Relaxed surfaces of ZnMg3Te4 (I-42m)

Miller indices refer to the conventional cell with roughly a = 6.4 Å, c = 12.7 Å. A slab's termination, or an adsorbate's site, needn't be the most stable one. Unless it was free, the lattice is the bulk crystal's, which may come from another functional.

A (102) slab (15 Mg, 20 Te and 5 Zn atoms), relaxed in r2SCAN+rVV10:
40
Lattice="6.3643 0 0 0 17.9861 0 0 0 23.4632" pbc="T T F"
Te 1.562 4.523 7.008
Te 1.589 9.107 7.066
Te 1.639 13.391 7.08
Te 1.434 17.963 7.116
Mg 2.831 2.231 7.739
Mg 2.854 6.794 7.742
Mg 2.857 15.732 7.748
Zn 2.807 11.233 7.839
Mg 0.15 4.498 9.385
Mg 0.14 9.007 9.425
Mg 0.132 13.491 9.399
Zn 0.162 17.98 9.409
Te 4.965 2.169 9.473
Te 4.835 11.251 9.456
Te 4.956 15.816 9.497
Te 4.866 6.745 9.588
Te 1.619 0.007 11.662
Mg 3.302 2.245 11.701
Te 1.741 4.567 11.71
Zn 3.294 6.741 11.732
Mg 3.292 15.734 11.732
Te 1.741 8.915 11.753
Mg 3.302 11.237 11.762
Te 1.619 13.475 11.802
Te 4.866 6.737 13.875
Te 4.835 2.231 14.007
Mg 0.14 4.475 14.038
Te 4.965 11.313 13.991
Te 4.956 15.652 13.966
Mg 0.15 8.984 14.079
Zn 0.162 13.488 14.054
Mg 0.132 17.977 14.064
Zn 2.807 2.249 15.624
Mg 2.854 6.688 15.721
Mg 2.831 11.251 15.725
Mg 2.857 15.737 15.715
Te 1.434 13.506 16.347
Te 1.639 0.091 16.383
Te 1.589 4.375 16.397
Te 1.562 8.959 16.455

A (103) slab (18 Mg, 24 Te and 6 Zn atoms), relaxed in r2SCAN+rVV10 with the first 18 atoms held:
48
Lattice="11.9009 0 0 3.4035 12.2651 0 0 0 24.8987" pbc="T T F"
Mg 10.188 0.475 10.686
Mg 11.89 6.608 10.686
Te 0.875 1.47 11.055
Te 2.576 7.602 11.055
Mg 4.238 5.429 11.568
Mg 5.939 11.561 11.568
Te 5.142 0.163 12.015
Te 6.844 6.296 12.015
Zn 8.486 4.25 12.449
Zn 10.188 10.382 12.449
Te 10.948 5.157 12.883
Te 12.649 11.289 12.883
Mg 12.735 3.071 13.331
Mg 14.437 9.203 13.331
Te 3.378 4.078 13.844
Te 5.079 10.21 13.844
Mg 5.083 1.892 14.212
Mg 6.785 8.025 14.212
Te 7.962 6.833 7.289
Te 9.441 12.076 7.414
Mg 8.305 9.617 7.775
Te 13.9 11.263 8.332
Te 12.077 5.102 8.383
Mg 9.379 4.797 8.544
Mg 11.32 10.644 8.702
Te 4.231 3.858 9.266
Te 5.9 9.974 9.295
Zn 3.366 9.444 9.441
Zn 1.734 3.382 9.49
Mg 5.794 1.592 9.652
Mg 7.373 7.669 9.8
Te 8.43 2.724 10.224
Te 10.086 8.774 10.338
Te 9.473 8.917 14.553
Te 7.731 2.934 14.671
Mg 11.28 6.554 15.117
Mg 9.374 0.595 15.241
Zn 1.824 0.065 15.373
Zn 3.766 6.024 15.487
Te 11.856 1.758 15.631
Te 13.727 7.788 15.611
Mg 9.315 11.174 16.175
Mg 8.058 5.176 16.358
Te 4.016 0.758 16.505
Te 5.904 6.848 16.574
Mg 11.437 8.769 17.066
Te 11.671 11.454 17.462
Te 10.304 6.202 17.62

A (001) slab (6 Mg, 8 Te and 2 Zn atoms), relaxed in r2SCAN+rVV10:
16
Lattice="6.3643 0 0 0 6.3643 0 0 0 27.0276" pbc="T T F"
Te 4.652 1.382 8.761
Te 1.712 4.982 8.761
Mg 0 3.182 9.691
Zn 0 0 10.179
Mg 3.182 3.182 10.285
Te 1.432 1.625 11.9
Te 4.932 4.739 11.9
Mg 3.182 0 13.318
Mg 0 3.182 13.71
Te 4.615 1.557 15.128
Te 1.75 4.807 15.128
Mg 0 0 16.742
Zn 3.182 3.182 16.849
Mg 3.182 0 17.337
Te 1.47 1.8 18.266
Te 4.894 4.564 18.266

A (103) slab (18 Mg, 24 Te and 6 Zn atoms), relaxed in r2SCAN+rVV10:
48
Lattice="6.3643 0 0 0 22.9351 0 0 0 24.8987" pbc="T T F"
Te 4.796 5.896 7.427
Te 1.477 17.342 7.391
Te 4.626 10.563 8.233
Mg 5.855 8.22 8.381
Te 1.641 21.691 8.402
Mg 2.888 19.178 8.554
Te 1.837 3.02 9.229
Te 4.692 14.626 9.152
Mg 0.121 5.162 9.362
Zn 5.908 12.44 9.517
Zn 2.908 0.567 9.564
Mg 0.17 16.651 9.599
Mg 3.334 5.356 9.683
Te 1.564 7.529 10.18
Mg 3.279 9.927 10.545
Te 4.877 18.873 10.47
Mg 0.13 21.086 10.619
Te 4.959 0.474 11.121
Te 1.521 11.984 11.146
Mg 3.255 14.228 11.428
Mg 0.284 2.649 11.516
Te 5.014 4.913 11.905
Te 1.594 16.389 12.117
Zn 0.096 7.197 12.449
Zn 3.278 18.352 12.45
Te 4.777 9.16 12.782
Te 1.832 20.636 12.994
Mg 3.466 22.901 13.383
Mg 0.073 11.322 13.471
Te 1.777 2.14 13.778
Te 4.703 13.565 13.753
Mg 3.312 4.463 14.28
Te 1.695 6.676 14.429
Mg 0.097 15.622 14.354
Te 4.746 18.02 14.719
Mg 0.152 20.193 15.216
Zn 6.09 2.048 15.334
Mg 3.353 8.899 15.299
Zn 2.725 13.11 15.381
Mg 3.303 20.387 15.537
Te 1.51 10.924 15.747
Te 5.02 22.529 15.67
Mg 6.07 6.371 16.345
Te 4.823 3.858 16.496
Mg 2.673 17.33 16.518
Te 1.443 14.987 16.666
Te 4.659 8.207 17.507
Te 1.614 19.653 17.472

A (110) slab (15 Mg, 20 Te and 5 Zn atoms), relaxed in r2SCAN+rVV10 with the first 16 atoms held:
40
Lattice="7.7861 0 0 -2.5839 7.3448 0 0 0 34.6544" pbc="T T F"
Te -1.326 6.454 13.827
Mg 3.893 0 13.91
Mg -1.292 3.672 13.91
Te 3.859 2.782 13.994
Mg 0 0 16.16
Te 0.091 2.795 16.16
Zn 2.601 3.672 16.16
Te 2.596 6.331 16.16
Te 3.859 2.782 18.327
Mg 3.893 0 18.411
Mg -1.292 3.672 18.411
Te -1.326 6.454 18.494
Zn 0 0 20.661
Te -0.005 2.659 20.661
Mg 2.601 3.672 20.661
Te 2.692 6.467 20.661
Te -0.001 2.87 6.978
Te 2.494 6.393 6.978
Mg 7.441 0.244 7.691
Zn 2.21 3.949 7.751
Mg -1.272 3.665 9.303
Mg 1.323 7.328 9.303
Te 3.865 2.777 9.375
Te -1.303 6.437 9.566
Te -0.029 2.673 11.631
Te 2.671 6.485 11.631
Zn 7.768 0.013 11.699
Mg 2.586 3.683 11.693
Te -1.354 6.474 22.85
Mg 3.876 0.014 22.879
Mg 6.476 3.684 22.879
Te 3.833 2.8 23.018
Te 0.08 2.805 25.13
Te 2.582 6.339 25.13
Mg 7.772 0.01 25.234
Zn 2.614 3.663 25.253
Mg 3.49 0.262 26.888
Mg 6.113 3.965 26.888
Te 3.692 2.9 27.512
Te -1.473 6.558 27.628

A (102) slab (24 Mg, 32 Te and 8 Zn atoms), relaxed in r2SCAN+rVV10 with the first 18 atoms held:
64
Lattice="6.3643 0 0 0 17.9861 0 0 0 30.208" pbc="T T F"
Te 1.532 13.478 11.807
Te 4.714 6.746 13.905
Mg 0 4.489 13.98
Mg 0 8.986 13.98
Te 4.832 11.309 13.972
Zn 0 13.482 13.98
Te 4.832 15.655 13.988
Mg 0 17.979 13.98
Te 4.714 2.233 14.055
Te 1.65 0.064 16.22
Zn 3.182 2.237 16.228
Te 1.65 4.41 16.236
Mg 3.182 6.734 16.228
Mg 3.182 11.23 16.228
Te 1.532 13.487 16.153
Mg 3.182 15.727 16.228
Te 1.532 8.974 16.303
Te 4.714 2.242 18.401
Te 1.451 4.515 7
Te 1.488 9.104 7.052
Te 1.517 13.39 7.087
Te 1.321 17.957 7.107
Mg 2.743 6.787 7.743
Mg 2.713 2.225 7.756
Zn 2.692 11.233 7.845
Mg 2.743 15.726 7.763
Mg 0.027 4.493 9.367
Mg 0.014 9.006 9.396
Mg 0.021 13.491 9.413
Zn 0.036 17.978 9.389
Te 4.84 2.166 9.507
Te 4.716 11.253 9.471
Te 4.837 15.813 9.525
Te 4.748 6.74 9.603
Te 1.514 0.013 11.632
Te 1.622 4.566 11.694
Te 1.627 8.901 11.716
Mg 3.18 2.252 11.751
Zn 3.169 6.731 11.752
Mg 3.163 11.223 11.771
Mg 3.169 15.744 11.768
Mg 6.345 4.496 18.437
Mg 6.351 17.962 18.44
Te 4.809 6.818 18.492
Zn 6.351 8.989 18.456
Te 4.804 11.154 18.514
Mg 6.362 13.467 18.457
Te 4.696 15.706 18.576
Te 1.566 8.979 20.605
Te 1.533 4.466 20.737
Te 1.658 13.553 20.701
Te 1.655 17.892 20.683
Mg 3.203 2.228 20.795
Mg 3.197 6.714 20.812
Mg 3.209 11.226 20.841
Zn 3.218 15.727 20.819
Zn 5.875 4.486 22.363
Mg 5.925 17.979 22.445
Mg 5.925 8.933 22.465
Mg 5.895 13.495 22.452
Te 4.699 2.329 23.121
Te 4.503 15.748 23.101
Te 4.67 6.615 23.156
Te 4.633 11.204 23.208
